Relaxed surfaces of Tm2Ni3Si5 (Ibam)

Miller indices refer to the conventional cell with roughly a = 9.6 Å, b = 11.0 Å, c = 5.6 Å. A slab's termination, or an adsorbate's site, needn't be the most stable one. Unless it was free, the lattice is the bulk crystal's, which may come from another functional.

A (101) slab (12 Ni, 20 Si and 8 Tm atoms), relaxed in RPBE:
40
Lattice="7.8848 0 0 0.0513 7.8846 0 0 0 23.9519" pbc="T T F"
Si 3.77 1.873 7.802
Ni 7.48 5.362 7.925
Si 7.744 3.094 8.219
Si 5.232 5.568 8.256
Si 3.447 7.444 8.323
Tm 6.314 0.455 8.372
Ni 1.58 1.472 8.493
Tm 2.508 4.46 8.502
Si 1.031 7.064 8.525
Ni 5.416 3.255 8.728
Ni 4.589 6.699 10.216
Si 1.027 2.706 10.378
Tm 7.403 5.317 10.616
Ni 0.553 0.385 10.696
Si 6.5 2.42 10.663
Si 4.527 4.415 10.653
Si 2.332 6.554 10.688
Tm 3.587 1.517 10.865
Si 6.18 0.009 11.246
Ni 2.279 4.336 11.44
Ni 5.657 3.548 12.512
Si 1.756 7.876 12.706
Tm 4.349 6.368 13.087
Si 5.604 1.331 13.264
Tm 0.533 2.568 13.336
Si 3.41 3.469 13.299
Si 1.436 5.465 13.289
Ni 7.383 7.5 13.256
Si 6.909 5.178 13.574
Ni 3.347 1.185 13.736
Ni 2.52 4.63 15.224
Si 6.905 0.821 15.427
Tm 5.428 3.425 15.449
Ni 6.356 6.413 15.459
Si 4.489 0.441 15.629
Tm 1.622 7.43 15.58
Si 2.704 2.317 15.696
Si 0.193 4.791 15.733
Ni 0.456 2.522 16.026
Si 4.166 6.011 16.15

A (101) slab with N added as an adsorbate (1 N, 12 Ni, 20 Si and 8 Tm atoms), relaxed in RPBE with the first 22 atoms held:
41
Lattice="7.8848 0 0 0.0513 7.8846 0 0 0 23.9519" pbc="T T F"
Si 3.77 1.873 6.552
Ni 7.48 5.362 6.675
Si 7.744 3.094 6.969
Si 5.232 5.568 7.006
Tm 6.314 0.455 7.122
Si 3.447 7.444 7.073
Ni 1.58 1.472 7.243
Tm 2.508 4.46 7.252
Si 1.031 7.064 7.275
Ni 5.416 3.255 7.478
Ni 4.589 6.699 8.966
Si 1.027 2.706 9.128
Ni 0.553 0.385 9.446
Si 6.5 2.42 9.413
Si 4.527 4.415 9.403
Tm 7.403 5.317 9.366
Si 2.332 6.554 9.438
Tm 3.587 1.517 9.615
Si 6.18 0.009 9.996
Ni 2.279 4.336 10.19
Ni 5.657 3.548 11.262
Si 1.756 7.876 11.456
Tm 4.347 6.372 11.834
Si 5.6 1.327 12.01
Si 3.412 3.439 12.024
Si 1.416 5.474 12.031
Ni 7.385 7.485 11.991
Tm 0.523 2.562 12.079
Si 6.894 5.164 12.32
Ni 3.355 1.145 12.511
Ni 2.511 4.621 13.928
Si 6.867 0.811 14.199
Tm 5.419 3.389 14.193
Ni 6.33 6.406 14.185
Si 2.686 2.37 14.373
Tm 1.618 7.423 14.407
Si 4.477 0.536 14.492
Si 0.174 4.788 14.48
Ni 0.454 2.522 14.749
Si 4.2 5.909 14.928
N 3.528 7.408 15.558

A (101) slab with N added as an adsorbate (1 N, 12 Ni, 20 Si and 8 Tm atoms), relaxed in RPBE with the first 22 atoms held:
41
Lattice="7.8848 0 0 0.0513 7.8846 0 0 0 23.9519" pbc="T T F"
Si 3.77 1.873 6.552
Ni 7.48 5.362 6.675
Si 7.744 3.094 6.969
Si 5.232 5.568 7.006
Tm 6.314 0.455 7.122
Si 3.447 7.444 7.073
Ni 1.58 1.472 7.243
Tm 2.508 4.46 7.252
Si 1.031 7.064 7.275
Ni 5.416 3.255 7.478
Ni 4.589 6.699 8.966
Si 1.027 2.706 9.128
Ni 0.553 0.385 9.446
Si 6.5 2.42 9.413
Si 4.527 4.415 9.403
Tm 7.403 5.317 9.366
Si 2.332 6.554 9.438
Tm 3.587 1.517 9.615
Si 6.18 0.009 9.996
Ni 2.279 4.336 10.19
Ni 5.657 3.548 11.262
Si 1.756 7.876 11.456
Tm 4.348 6.366 11.84
Si 5.627 1.302 11.996
Si 3.412 3.474 12.044
Si 1.43 5.474 12.022
Ni 7.393 7.482 11.982
Tm 0.497 2.562 12.075
Si 6.906 5.19 12.306
Ni 3.375 1.178 12.513
Ni 2.516 4.645 13.964
Tm 5.438 3.441 14.249
Ni 6.365 6.45 14.181
Si 2.612 2.344 14.318
Tm 1.619 7.437 14.33
Si 4.4 0.356 14.44
Si 6.944 0.825 14.537
Si 0.196 4.84 14.455
Ni 0.496 2.607 14.804
Si 4.17 5.985 14.933
N 5.471 1.464 15.281

A (101) slab with O added as an adsorbate (12 Ni, 1 O, 20 Si and 8 Tm atoms), relaxed in RPBE with the first 22 atoms held:
41
Lattice="7.8848 0 0 0.0513 7.8846 0 0 0 23.9519" pbc="T T F"
Si 3.77 1.873 6.552
Ni 7.48 5.362 6.675
Si 7.744 3.094 6.969
Si 5.232 5.568 7.006
Tm 6.314 0.455 7.122
Si 3.447 7.444 7.073
Ni 1.58 1.472 7.243
Tm 2.508 4.46 7.252
Si 1.031 7.064 7.275
Ni 5.416 3.255 7.478
Ni 4.589 6.699 8.966
Si 1.027 2.706 9.128
Ni 0.553 0.385 9.446
Si 6.5 2.42 9.413
Si 4.527 4.415 9.403
Tm 7.403 5.317 9.366
Si 2.332 6.554 9.438
Tm 3.587 1.517 9.615
Si 6.18 0.009 9.996
Ni 2.279 4.336 10.19
Ni 5.657 3.548 11.262
Si 1.756 7.876 11.456
Tm 4.342 6.369 11.837
Si 5.609 1.339 11.995
Si 3.415 3.435 12.04
Si 1.414 5.473 12.026
Ni 7.386 7.499 12.003
Tm 0.535 2.575 12.08
Si 6.892 5.169 12.33
Ni 3.354 1.134 12.519
Ni 2.511 4.643 13.946
Si 6.9 0.82 14.199
Tm 5.427 3.368 14.204
Ni 6.309 6.428 14.2
Si 4.517 0.483 14.395
Si 2.693 2.36 14.39
Tm 1.622 7.418 14.361
Si 0.167 4.795 14.484
Ni 0.458 2.532 14.766
Si 4.199 5.887 14.894
O 3.579 7.429 15.574

A (101) slab with O added as an adsorbate (12 Ni, 1 O, 20 Si and 8 Tm atoms), relaxed in RPBE with the first 22 atoms held:
41
Lattice="7.8848 0 0 0.0513 7.8846 0 0 0 23.9519" pbc="T T F"
Si 3.77 1.873 6.552
Ni 7.48 5.362 6.675
Si 7.744 3.094 6.969
Si 5.232 5.568 7.006
Tm 6.314 0.455 7.122
Si 3.447 7.444 7.073
Ni 1.58 1.472 7.243
Tm 2.508 4.46 7.252
Si 1.031 7.064 7.275
Ni 5.416 3.255 7.478
Ni 4.589 6.699 8.966
Si 1.027 2.706 9.128
Ni 0.553 0.385 9.446
Si 6.5 2.42 9.413
Si 4.527 4.415 9.403
Tm 7.403 5.317 9.366
Si 2.332 6.554 9.438
Tm 3.587 1.517 9.615
Si 6.18 0.009 9.996
Ni 2.279 4.336 10.19
Ni 5.657 3.548 11.262
Si 1.756 7.876 11.456
Tm 4.315 6.351 11.849
Si 5.637 1.337 11.996
Si 3.434 3.423 12.004
Si 1.403 5.495 12.039
Ni 7.399 7.489 12.016
Tm 0.552 2.582 12.055
Si 6.88 5.186 12.33
Ni 3.356 1.153 12.487
Ni 2.514 4.549 13.885
Si 4.668 0.479 14.222
Si 7.017 0.843 14.16
Tm 5.455 3.388 14.185
Ni 6.286 6.457 14.248
Si 2.763 2.296 14.441
Si 0.169 4.79 14.449
Tm 1.694 7.373 14.515
Ni 0.532 2.551 14.755
Si 4.169 5.864 15.007
O 3.129 6.76 15.953

A (101) slab (18 Ni, 30 Si and 12 Tm atoms), relaxed in r2SCAN:
60
Lattice="7.7646 0 0 0.0658 7.7643 0 0 0 28.6285" pbc="T T F"
Si 2.881 4.672 7.799
Ni 6.275 0.536 7.946
Si 4.04 0.81 8.195
Si 0.605 4.315 8.321
Si 6.523 6.099 8.265
Tm 1.499 7.186 8.353
Si 0.197 1.937 8.521
Ni 2.441 2.524 8.471
Tm 5.42 3.417 8.452
Ni 4.247 6.277 8.737
Ni 7.636 5.451 10.174
Si 3.665 1.992 10.298
Tm 6.217 0.483 10.584
Si 5.395 5.401 10.622
Si 3.42 7.393 10.608
Ni 1.402 1.51 10.681
Si 7.471 3.242 10.664
Tm 2.519 4.514 10.815
Si 1.035 7.052 11.2
Ni 5.27 3.188 11.333
Ni 4.546 6.575 12.417
Si 1.034 2.687 12.648
Tm 7.301 5.219 13.041
Ni 0.521 0.482 13.14
Si 6.441 2.349 13.102
Si 4.424 4.373 13.109
Si 2.379 6.442 13.134
Tm 3.533 1.496 13.207
Si 6.116 7.735 13.542
Ni 2.215 4.249 13.748
Ni 5.615 3.516 14.88
Si 1.715 0.029 15.086
Tm 4.297 6.268 15.422
Si 5.451 1.322 15.494
Si 3.407 3.391 15.519
Si 1.39 5.416 15.526
Ni 7.309 7.282 15.489
Tm 0.529 2.545 15.587
Si 6.796 5.077 15.98
Ni 3.285 1.189 16.211
Ni 2.561 4.576 17.295
Si 6.796 0.712 17.428
Tm 5.311 3.25 17.813
Ni 6.428 6.254 17.947
Si 4.41 0.371 18.02
Si 2.436 2.363 18.006
Si 0.36 4.522 17.964
Tm 1.613 7.282 18.044
Si 4.166 5.772 18.331
Ni 0.194 2.313 18.455
Ni 3.583 1.487 19.891
Si 7.634 5.827 20.107
Tm 2.41 4.348 20.177
Ni 5.389 5.24 20.157
Tm 6.331 0.579 20.275
Si 7.226 3.449 20.307
Si 1.308 1.665 20.363
Si 3.79 6.954 20.433
Ni 1.555 7.229 20.682
Si 4.949 3.093 20.829

A (010) slab (12 Ni, 20 Si and 8 Tm atoms), relaxed in r2SCAN:
40
Lattice="5.5751 0 0 0 9.5141 0 0 0 26.5704" pbc="T T F"
Si 1.394 0 7.881
Si 4.181 0 7.881
Ni 0 1.354 9.101
Tm 2.788 2.355 9.148
Tm 0 7.159 9.148
Ni 2.788 8.16 9.101
Si 0 3.538 9.416
Si 2.788 5.976 9.416
Si 1.394 0 10.408
Si 4.181 0 10.408
Ni 1.394 4.757 10.703
Ni 4.181 4.757 10.703
Si 2.788 3.287 11.771
Si 0 6.227 11.771
Ni 2.788 1.059 11.924
Ni 0 8.455 11.924
Tm 0 2.261 11.996
Tm 2.788 7.253 11.996
Si 1.394 4.757 13.177
Si 4.181 4.757 13.177
Si 1.394 0 13.394
Si 4.181 0 13.394
Tm 2.788 2.496 14.574
Ni 0 3.698 14.647
Ni 2.788 5.816 14.647
Tm 0 7.018 14.574
Si 0 1.47 14.8
Si 2.788 8.044 14.8
Ni 1.394 0 15.867
Ni 4.181 0 15.867
Si 1.394 4.757 16.163
Si 4.181 4.757 16.163
Si 2.788 1.219 17.154
Si 0 8.295 17.154
Tm 0 2.402 17.422
Tm 2.788 7.112 17.422
Ni 2.788 3.403 17.469
Ni 0 6.111 17.469
Si 1.394 4.757 18.69
Si 4.181 4.757 18.69

A (021) slab (36 Ni, 60 Si and 24 Tm atoms), relaxed in r2SCAN:
120
Lattice="9.5141 0 0 0 15.6167 0 0 0 25.3346" pbc="T T F"
Si 8.044 4.892 7.539
Si 6.227 12.7 7.539
Si 9.499 2.901 7.632
Si 4.772 10.709 7.632
Si 4.72 2.68 7.748
Si 4.724 6.733 7.655
Si 0.037 10.488 7.748
Si 0.033 14.542 7.655
Si 6.095 0.706 7.818
Tm 2.201 0.945 7.84
Ni 8.404 0.896 7.781
Si 8.176 8.515 7.818
Ni 5.867 8.705 7.781
Tm 2.556 8.753 7.84
Tm 2.534 4.703 7.925
Ni 5.769 4.71 7.881
Tm 2.223 12.511 7.925
Ni 8.503 12.518 7.881
Ni 9.408 6.628 8.065
Ni 4.864 14.436 8.065
Tm 7.217 2.839 9.605
Si 9.491 4.831 9.553
Si 1.492 6.848 9.598
Tm 7.055 10.648 9.605
Si 4.78 12.639 9.553
Si 3.265 14.656 9.598
Si 9.505 0.865 9.726
Ni 1.126 2.868 9.697
Tm 6.999 6.668 9.713
Si 4.766 8.673 9.726
Ni 3.631 10.676 9.697
Tm 7.272 14.476 9.713
Ni 4.736 0.816 9.781
Ni 3.688 6.648 9.834
Ni 0.021 8.624 9.781
Ni 1.069 14.457 9.834
Si 3.358 2.659 9.871
Si 4.761 4.649 9.853
Si 1.399 10.468 9.871
Si 9.511 12.457 9.853
Si 6.195 1.014 11.535
Si 8.076 8.823 11.535
Tm 2.254 4.828 11.642
Ni 8.432 4.835 11.601
Si 0.014 6.836 11.573
Tm 2.503 12.637 11.642
Ni 5.839 12.643 11.601
Si 4.743 14.644 11.573
Ni 8.409 0.815 11.747
Si 0 2.82 11.686
Ni 4.745 2.821 11.734
Ni 5.862 8.624 11.747
Ni 0.012 10.629 11.734
Si 4.757 10.628 11.686
Tm 2.244 0.846 11.764
Si 6.213 4.632 11.795
Si 4.766 6.624 11.822
Tm 2.513 8.655 11.764
Si 8.058 12.441 11.795
Si 9.505 14.432 11.822
Si 4.748 1.032 13.512
Si 3.301 3.023 13.54
Si 0.009 8.84 13.512
Si 1.456 10.832 13.54
Si 0 4.836 13.648
Ni 4.769 4.835 13.601
Ni 1.105 6.84 13.587
Tm 7.27 6.809 13.571
Si 4.757 12.644 13.648
Ni 9.503 12.643 13.601
Ni 3.652 14.649 13.587
Tm 7.001 14.617 13.571
Ni 1.082 2.821 13.734
Tm 7.26 2.827 13.692
Ni 3.675 10.629 13.734
Tm 7.011 10.636 13.692
Si 9.5 0.82 13.761
Si 3.319 6.641 13.8
Si 4.771 8.628 13.761
Si 1.438 14.45 13.8
Ni 5.826 1.007 15.5
Si 4.753 3.007 15.481
Si 6.156 4.996 15.463
Ni 8.445 8.816 15.5
Si 0.004 10.815 15.481
Si 8.115 12.805 15.463
Tm 2.515 0.988 15.622
Ni 8.388 4.788 15.637
Si 0.009 6.791 15.608
Ni 4.778 6.84 15.554
Tm 2.242 8.796 15.622
Ni 5.883 12.596 15.637
Si 4.748 14.599 15.608
Ni 9.493 14.648 15.554
Si 8.022 0.808 15.736
Tm 2.298 4.816 15.73
Si 6.249 8.616 15.736
Tm 2.459 12.625 15.73
Si 0.023 2.825 15.781
Si 4.734 10.633 15.781
Ni 0.107 1.028 17.269
Ni 4.651 8.836 17.269
Tm 6.98 2.953 17.409
Tm 7.291 10.761 17.409
Ni 3.746 2.946 17.454
Tm 7.313 6.711 17.495
Si 3.419 6.949 17.517
Ni 1.011 10.754 17.454
Tm 6.958 14.519 17.495
Si 1.338 14.758 17.517
Si 4.794 4.976 17.587
Ni 1.11 6.759 17.554
Si 9.477 12.784 17.587
Ni 3.647 14.568 17.554
Si 4.79 0.922 17.679
Si 0.015 4.755 17.702
Si 9.481 8.731 17.679
Si 4.742 12.563 17.702
Si 1.47 2.764 17.795
Si 3.287 10.572 17.795

A (121) slab (18 Ni, 30 Si and 12 Tm atoms), relaxed in r2SCAN:
60
Lattice="7.7646 0 0 -3.8274 10.3417 0 0 0 26.1218" pbc="T T F"
Tm 2.599 1.486 7.913
Tm 3.479 9.246 7.976
Si 5.4 1.218 8.404
Si -1.38 9.007 8.378
Si 3.366 6.406 8.611
Si -0.022 1.57 8.857
Ni 0.54 3.727 8.943
Ni 0.713 9.568 8.965
Si 2.737 4.158 9.102
Ni -2.316 7.093 9.092
Si -0.735 5.548 9.505
Si 1.807 7.827 9.807
Ni 4.234 2.598 9.875
Ni -2.71 10.273 10.021
Si 6.4 3.21 10.159
Si 3.334 0.504 10.411
Ni 1.435 5.641 10.417
Si 4.162 8.205 10.54
Tm 6.228 0.249 11.145
Tm 4.503 5.238 11.234
Tm -0.632 7.973 11.226
Tm 1.487 2.641 11.343
Si -0.373 5.012 11.948
Ni 2.416 7.527 12.129
Si 4.335 2.38 12.169
Si -2.513 10.098 12.282
Ni 6.554 2.93 12.464
Si 2.016 5.282 12.603
Ni 3.494 0.297 12.671
Si 4.638 7.778 12.845
Si 1.235 9.16 13.277
Si -0.08 1.314 13.518
Ni -1.558 6.298 13.45
Ni 3.147 3.666 13.658
Si 0.621 6.839 13.84
Si 5.365 4.216 13.952
Ni 3.457 9.41 13.993
Si 2.309 1.584 14.173
Tm 0.449 3.955 14.779
Tm 5.198 1.357 14.888
Tm -1.26 8.964 14.896
Tm 3.473 6.347 14.977
Si 1.71 8.732 15.582
Ni 0.501 0.955 15.705
Si -1.398 6.091 15.711
Si 3.301 3.386 15.963
Ni 0.818 6.664 16.101
Ni 5.467 3.997 16.246
Si 4.066 9.11 16.314
Si 2.67 1.047 16.617
Si -0.802 2.437 17.019
Ni 0.424 9.845 17.03
Ni 1.395 2.869 17.178
Ni -2.605 7.369 17.157
Si 1.958 5.025 17.265
Si 6.334 0.19 17.511
Si 4.3 5.377 17.718
Si -0.511 7.931 17.744
Tm 2.394 7.691 18.146
Tm -0.664 5.109 18.209
